Relaxed structures from a DFT study of an ordered monolayer of the phosphonic acid C8H19O3P (R-PO(OH)2 → RPO3H* + H*, R = octyl, H* on a surface anion) on bare monoclinic HfO2(-111)

They can include metastable forms, forms that only their symmetry keeps from distorting, and reference structures, such as a clean host or a free molecule. Many lattices were held, and may come from another functional. Learned potentials proposed many of the starting structures, and made any amorphous part.

A slab (16 C, 38 H, 12 Hf, 30 O and 2 P atoms), relaxed in rev-vdW-DF2 with the first 12 atoms held:
98
Lattice="6.2653 3.6776 0 -5.6051 3.6776 0 0 0 42" pbc="T T F"
O -3.946 3.174 1
O 4.985 4.093 1.448
O -1.22 4.177 1.553
Hf -2.428 2.306 1.904
O 2.559 4.306 1.949
O 1.771 1.988 2.136
Hf 3.791 2.556 2.16
Hf 0.645 3.773 2.445
Hf -5.026 3.994 2.425
O 0.221 5.776 2.943
O -0.571 2.208 3.154
O -3.358 3.061 3.492
O 3.73 2.891 4.13
O 1.032 3.852 4.506
O 0.229 0.259 4.739
Hf -0.123 5.707 5.065
O -1.388 4.095 5.235
Hf -0.285 2.251 5.271
O -2.224 1.672 5.536
Hf -3.334 3.484 5.486
Hf 2.788 3.774 5.759
O 1.776 1.819 6.01
O 1.638 5.596 6.295
O 4.484 2.893 6.635
O -0.281 2.603 7.315
O -3.011 3.601 7.673
O 2.405 3.631 7.872
Hf 1.413 1.701 8.108
O -5.403 3.773 8.462
Hf 1.956 5.629 8.469
O -0.027 5.034 8.612
Hf 4.494 3.262 8.683
Hf -1.252 3.433 8.955
O -2.287 1.556 9.081
O -2.482 5.339 9.437
O 0.481 2.541 9.774
H -2.508 5.346 10.419
H 0.501 1.89 10.536
O 1.768 5.822 10.596
O 4.979 3.057 10.757
O -1.648 3.624 11.092
P 0.748 6.676 11.439
H 3.014 5.331 11.553
O 0.705 0.722 11.662
O 3.698 5.262 12.303
P -1.722 2.91 12.435
H 0.129 1.706 12.495
H 0.164 4.89 12.911
O -0.34 2.502 13.03
C 0.618 5.882 13.057
H -3.48 4.188 13.332
H 1.651 5.683 13.389
C -2.466 3.949 13.69
H -1.915 4.903 13.713
H 4.439 3.206 13.814
C -0.115 6.717 14.115
H -0.329 0.369 14.164
H -2.989 2.307 15.019
C -2.49 3.293 15.076
H -1.456 3.087 15.407
H -0.518 5.104 15.525
C -0.052 6.106 15.517
H -4.248 4.332 15.801
H 1.005 5.939 15.795
C -3.198 4.17 16.108
H -2.735 5.173 16.116
H 3.829 3.496 16.284
H -0.901 0.645 16.545
C 4.888 3.322 16.566
H -3.635 2.585 17.521
C -3.152 3.582 17.517
H -2.096 3.4 17.801
H -1.139 5.446 18.013
C -0.654 6.439 17.987
H 0.736 0.967 18.293
H 0.401 6.26 18.263
H 2.267 1.8 18.539
C -3.811 4.478 18.564
H 3.242 3.85 18.758
H -1.481 0.992 19
C 4.302 3.673 19.03
H -4.204 2.916 20.011
C -3.727 3.916 19.981
H -2.665 3.744 20.244
C 4.373 3.116 20.453
H -1.722 5.805 20.478
H -0.176 6.608 20.718
H 0.172 1.301 20.771
C 1.234 1.143 21.031
H 1.702 2.141 20.988
H 2.677 4.235 21.25
H -2.019 1.338 21.524
C 3.735 4.039 21.491
C -4.26 4.262 22.449
H -4.741 3.272 22.526
H 3.776 3.605 22.502
H -3.204 4.138 22.741
H 0.867 1.247 23.187

A slab (16 C, 38 H, 12 Hf, 30 O and 2 P atoms), relaxed in rev-vdW-DF2 with the first 12 atoms held:
98
Lattice="6.2653 3.6776 0 -5.6051 3.6776 0 0 0 42" pbc="T T F"
O -3.946 3.174 1
O 4.985 4.093 1.448
O -1.22 4.177 1.553
Hf -2.428 2.306 1.904
O 2.559 4.306 1.949
O 1.771 1.988 2.136
Hf 3.791 2.556 2.16
Hf 0.645 3.773 2.445
Hf -5.026 3.994 2.425
O 0.221 5.776 2.943
O -0.571 2.208 3.154
O -3.358 3.061 3.492
O 3.723 2.879 4.127
O 1.028 3.833 4.507
O 0.24 0.278 4.734
Hf -0.121 5.707 5.046
Hf -0.281 2.251 5.311
O -1.381 4.101 5.263
O -2.229 1.678 5.518
Hf -3.335 3.492 5.482
Hf 2.788 3.782 5.741
O 1.795 1.814 6.076
O 1.622 5.603 6.25
O 4.514 2.937 6.606
O -0.3 2.579 7.363
O -3.014 3.471 7.673
O 2.474 3.717 7.842
Hf 1.451 1.684 8.183
Hf 1.932 5.649 8.414
O -5.393 3.782 8.514
O -0.014 5.078 8.499
Hf 4.477 3.158 8.641
Hf -1.256 3.566 8.957
O -2.389 5.352 9.234
O -2.285 1.539 9.311
O 0.541 2.697 9.742
H 3.775 5.224 10.278
O 1.717 5.583 10.501
H 0.784 2.751 10.689
O 5.095 3.125 10.887
O -1.616 3.542 11.033
P 0.907 6.488 11.438
O -4.519 4.119 11.615
H 4.474 4.272 11.819
H 0.652 1.28 12.083
P -1.375 2.766 12.335
O 4.052 5.078 12.283
O 0.101 2.49 12.613
H 0.364 4.726 12.962
C 0.85 5.707 13.057
H 1.909 5.479 13.279
H -3.193 3.812 13.414
C -2.136 3.67 13.685
H -1.692 4.68 13.675
H 4.763 3.05 13.977
H 0.032 0.216 14.171
C 0.235 6.564 14.169
H -2.451 2.013 15.05
C -1.988 3.018 15.061
H -0.918 2.858 15.291
H -0.047 4.931 15.571
C 0.413 5.935 15.554
H 1.49 5.769 15.746
H -3.701 4.029 15.913
H -2.18 4.882 16.142
C -2.633 3.873 16.153
H 4.352 3.302 16.463
H -0.362 0.443 16.65
C -0.178 6.798 16.67
H -2.974 2.274 17.574
C -2.502 3.276 17.552
H -1.431 3.105 17.78
H -0.508 5.196 18.087
C -0.029 6.192 18.065
H 1.042 6.011 18.276
H -4.189 4.321 18.413
C -3.119 4.159 18.636
H -2.655 5.162 18.599
H 3.909 3.57 18.96
H -0.807 0.714 19.14
C 4.983 3.392 19.169
C -2.973 3.586 20.044
H -3.44 2.582 20.085
H -1.899 3.42 20.263
H -0.954 5.484 20.599
C -0.472 6.477 20.571
H 0.597 6.293 20.776
H 0.954 0.958 20.905
H 2.489 1.799 21.078
C -3.581 4.477 21.126
H 3.47 3.878 21.488
H -1.223 0.999 21.684
C 4.544 3.693 21.662
C -3.421 3.904 22.533
H -3.904 2.916 22.617
H 4.649 3.241 22.661
H -2.356 3.771 22.785
H -3.867 4.56 23.295

A slab (16 C, 38 H, 12 Hf, 30 O and 2 P atoms), relaxed in rev-vdW-DF2 with the first 12 atoms held:
98
Lattice="6.2653 3.6776 0 -5.6051 3.6776 0 0 0 42" pbc="T T F"
O -3.946 3.174 1
O 4.985 4.093 1.448
O -1.22 4.177 1.553
Hf -2.428 2.306 1.904
O 2.559 4.306 1.949
O 1.771 1.988 2.136
Hf 3.791 2.556 2.16
Hf 0.645 3.773 2.445
Hf -5.026 3.994 2.425
O 0.221 5.776 2.943
O -0.571 2.208 3.154
O -3.358 3.061 3.492
O 3.729 2.891 4.128
O 1.031 3.855 4.505
O 0.229 0.257 4.74
Hf -0.123 5.708 5.061
O -1.387 4.095 5.239
Hf -0.286 2.25 5.273
O -2.227 1.672 5.533
Hf -3.333 3.484 5.49
Hf 2.783 3.775 5.755
O 1.777 1.821 6.003
O 1.636 5.594 6.309
O 4.482 2.9 6.621
O -0.281 2.587 7.321
O -3.008 3.608 7.672
O 2.4 3.625 7.872
Hf 1.425 1.69 8.109
O -5.406 3.767 8.452
Hf 1.928 5.629 8.481
O -0.049 5.041 8.605
Hf 4.478 3.277 8.66
Hf -1.243 3.416 8.965
O -2.332 1.573 9.082
O -2.473 5.316 9.457
O 0.509 2.531 9.762
H -2.511 5.436 10.428
H 0.503 1.955 10.581
O 4.947 3.198 10.699
O 1.639 5.755 10.681
O -1.475 3.524 11.096
P 0.667 6.729 11.457
H 2.851 5.365 11.623
O 0.748 0.714 11.671
O 3.558 5.36 12.367
P -1.927 3.044 12.466
H -3.672 4.348 12.551
H -0.55 5.304 12.907
O -2.805 4.175 13.125
C 0.114 6.158 13.089
H -0.069 1.846 13.22
H 5.034 3.308 13.365
C -0.631 2.693 13.644
H 0.063 3.547 13.671
H 1.692 4.984 14.017
C 1.104 5.896 14.225
H -4.425 3.035 14.275
H -1.841 1.508 15.007
C -1.157 2.375 15.049
H -1.758 3.223 15.425
H -0.287 4.944 15.617
C 0.443 5.774 15.603
H 0.547 1.195 15.688
H -0.143 6.689 15.814
C -0.011 2.09 16.02
H 0.714 2.924 15.98
H 2.091 4.666 16.466
H -4.048 2.736 16.651
C 1.496 5.574 16.696
H -1.179 1.049 17.523
C -0.486 1.91 17.46
H -1.085 2.795 17.755
C 0.948 5.465 18.119
H 1.234 0.817 18.187
H 0.245 4.614 18.186
H 1.374 2.567 18.336
C 0.663 1.727 18.448
H 0.352 6.367 18.356
H 2.646 4.39 18.929
H -3.494 2.466 19.068
C 2.057 5.301 19.161
C 0.207 1.647 19.903
H -0.497 0.802 20.028
H -0.376 2.557 20.153
C 1.556 5.222 20.603
H 2.079 2.33 20.731
H -3.68 4.255 20.655
H 0.856 4.374 20.701
H 0.965 6.127 20.833
C 1.366 1.501 20.889
H 3.286 4.171 21.423
H -2.886 2.259 21.572
C 2.689 5.077 21.619
C 0.915 1.479 22.348
H 0.219 0.645 22.537
H 0.39 2.412 22.612
H 2.308 5.011 22.65
H 1.767 1.367 23.036

A slab (8 C, 19 H, 12 Hf, 27 O and 1 P atoms), relaxed in rev-vdW-DF2 with the first 12 atoms held:
67
Lattice="6.2653 3.6776 0 -5.6051 3.6776 0 0 0 42" pbc="T T F"
O -3.946 3.174 1
O 4.985 4.093 1.448
O -1.22 4.177 1.553
Hf -2.428 2.306 1.904
O 2.559 4.306 1.949
O 1.771 1.988 2.136
Hf 3.791 2.556 2.16
Hf 0.645 3.773 2.445
Hf -5.026 3.994 2.425
O 0.221 5.776 2.943
O -0.571 2.208 3.154
O -3.358 3.061 3.492
O 3.72 2.887 4.123
O 1.029 3.83 4.505
O 0.244 0.278 4.738
Hf -0.122 5.709 5.051
Hf -0.277 2.252 5.298
O -1.38 4.098 5.264
O -2.219 1.676 5.51
Hf -3.333 3.477 5.484
Hf 2.786 3.793 5.744
O 1.806 1.813 6.074
O 1.628 5.597 6.257
O 4.495 2.942 6.587
O -0.284 2.593 7.36
O -2.998 3.434 7.685
O 2.485 3.747 7.887
Hf 1.464 1.648 8.155
O -0.021 5.088 8.414
O -5.407 3.775 8.454
Hf 1.921 5.67 8.49
Hf 4.448 3.187 8.63
Hf -1.195 3.574 8.944
O -2.4 5.318 9.208
O -2.304 1.646 9.453
O 0.475 2.478 9.768
H 3.974 5.1 10.41
H 0.777 2.803 10.634
O 1.516 5.486 10.563
O 4.949 3.128 10.705
O -0.718 4.263 11.004
P 0.095 5.559 11.236
H 3.123 1.963 12.619
C 0.349 5.756 13.012
H 0.473 6.838 13.195
H 1.312 5.274 13.256
H 0.604 1.851 13.518
C 3.434 2.072 13.675
H -0.825 4.075 13.655
H 3.449 3.158 13.888
C -0.773 5.155 13.867
H -3.213 3.974 14.323
H -1.747 1.594 14.419
C 1.011 1.939 14.546
C -3.179 5.048 14.588
H 1.044 3.022 14.771
H -0.487 5.253 14.932
H 0.105 0.151 15.366
C 0.07 1.245 15.535
C -1.379 1.723 15.456
H -2.81 5.09 15.632
H -1.413 2.808 15.655
H 3.962 3.59 16.255
H 2.915 5.028 16.33
C 3.956 4.678 16.429
H 0.45 1.4 16.563
H 4.268 4.848 17.473

A slab (8 C, 19 H, 12 Hf, 27 O and 1 P atoms), relaxed in rev-vdW-DF2 with the first 12 atoms held:
67
Lattice="6.2653 3.6776 0 -5.6051 3.6776 0 0 0 42" pbc="T T F"
O -3.946 3.174 1
O 4.985 4.093 1.448
O -1.22 4.177 1.553
Hf -2.428 2.306 1.904
O 2.559 4.306 1.949
O 1.771 1.988 2.136
Hf 3.791 2.556 2.16
Hf 0.645 3.773 2.445
Hf -5.026 3.994 2.425
O 0.221 5.776 2.943
O -0.571 2.208 3.154
O -3.358 3.061 3.492
O 3.72 2.886 4.123
O 1.029 3.829 4.505
O 0.245 0.278 4.737
Hf -0.122 5.709 5.052
Hf -0.278 2.253 5.299
O -1.38 4.099 5.266
O -2.22 1.676 5.508
Hf -3.334 3.477 5.484
Hf 2.786 3.792 5.744
O 1.806 1.812 6.075
O 1.628 5.597 6.256
O 4.497 2.945 6.587
O -0.287 2.589 7.361
O -2.998 3.433 7.686
O 2.485 3.746 7.884
Hf 1.461 1.648 8.155
O -0.025 5.086 8.412
O -5.404 3.772 8.458
Hf 1.92 5.664 8.487
Hf 4.45 3.187 8.632
Hf -1.201 3.576 8.945
O -2.402 5.322 9.209
O -2.305 1.644 9.453
O 0.47 2.484 9.766
H 3.969 5.098 10.411
H 0.778 2.798 10.633
O 1.516 5.439 10.553
O 4.977 3.127 10.705
O -0.741 4.267 11.016
P 0.101 5.545 11.236
H 1.505 3.155 12.594
C 0.382 5.769 13.009
H 1.354 6.279 13.118
H -0.396 6.477 13.345
H -3.179 4.473 13.497
H -0.649 3.989 13.631
C 1.439 3.471 13.653
C 0.311 4.487 13.844
H 2.415 3.934 13.89
H 0.247 1.773 14.252
H -2.484 2.208 14.422
C 1.204 2.249 14.544
C -3.295 4.875 14.523
H -2.33 5.354 14.775
H 0.282 4.774 14.912
H -4.574 3.317 15.314
C -2.536 2.605 15.455
C -3.566 3.733 15.507
H 1.062 2.594 15.587
H -1.535 3.018 15.669
H 2.442 4.702 16.243
H 4.182 4.34 16.355
C 3.433 5.146 16.433
H -3.604 4.144 16.535
H 3.439 5.508 17.474

A slab (8 C, 19 H, 12 Hf, 27 O and 1 P atoms), relaxed in rev-vdW-DF2 with the first 12 atoms held:
67
Lattice="6.2653 3.6776 0 -5.6051 3.6776 0 0 0 42" pbc="T T F"
O -3.946 3.174 1
O 4.985 4.093 1.448
O -1.22 4.177 1.553
Hf -2.428 2.306 1.904
O 2.559 4.306 1.949
O 1.771 1.988 2.136
Hf 3.791 2.556 2.16
Hf 0.645 3.773 2.445
Hf -5.026 3.994 2.425
O 0.221 5.776 2.943
O -0.571 2.208 3.154
O -3.358 3.061 3.492
O 3.72 2.886 4.123
O 1.029 3.83 4.505
O 0.244 0.278 4.737
Hf -0.122 5.709 5.051
Hf -0.278 2.253 5.299
O -1.38 4.099 5.266
O -2.22 1.677 5.509
Hf -3.334 3.477 5.484
Hf 2.786 3.792 5.743
O 1.804 1.813 6.075
O 1.629 5.596 6.255
O 4.497 2.944 6.586
O -0.287 2.589 7.362
O -2.998 3.434 7.685
O 2.484 3.744 7.883
Hf 1.46 1.648 8.156
O -0.026 5.085 8.411
O -5.405 3.771 8.456
Hf 1.92 5.664 8.483
Hf 4.449 3.186 8.63
Hf -1.2 3.576 8.948
O -2.402 5.321 9.21
O -2.306 1.643 9.449
O 0.47 2.484 9.768
H 3.954 5.104 10.408
O 1.521 5.441 10.549
H 0.771 2.799 10.637
O 4.975 3.122 10.701
O -0.733 4.267 11.023
P 0.108 5.548 11.235
H 4.612 4.535 12.723
C 0.436 5.748 12.997
H 1.351 6.36 13.081
H 0.69 4.739 13.365
H -1.672 5.936 13.513
H -2.713 3.023 13.695
C 4.844 4.217 13.754
C -0.703 6.366 13.822
H -0.417 0.948 13.981
H 2.819 4.422 14.491
H 1.804 1.429 14.665
C -2.471 2.665 14.716
C 3.828 4.814 14.727
H -1.457 3.054 14.934
H -0.562 6.068 14.878
H 1.795 6.505 15.533
C -3.465 3.251 15.721
C -3.547 4.777 15.691
H 4.053 4.463 15.753
H -2.549 5.199 15.904
H 0.031 1.276 16.485
H 0.992 2.768 16.623
C 1.042 1.669 16.681
H -3.187 2.921 16.741
H 1.306 1.401 17.717
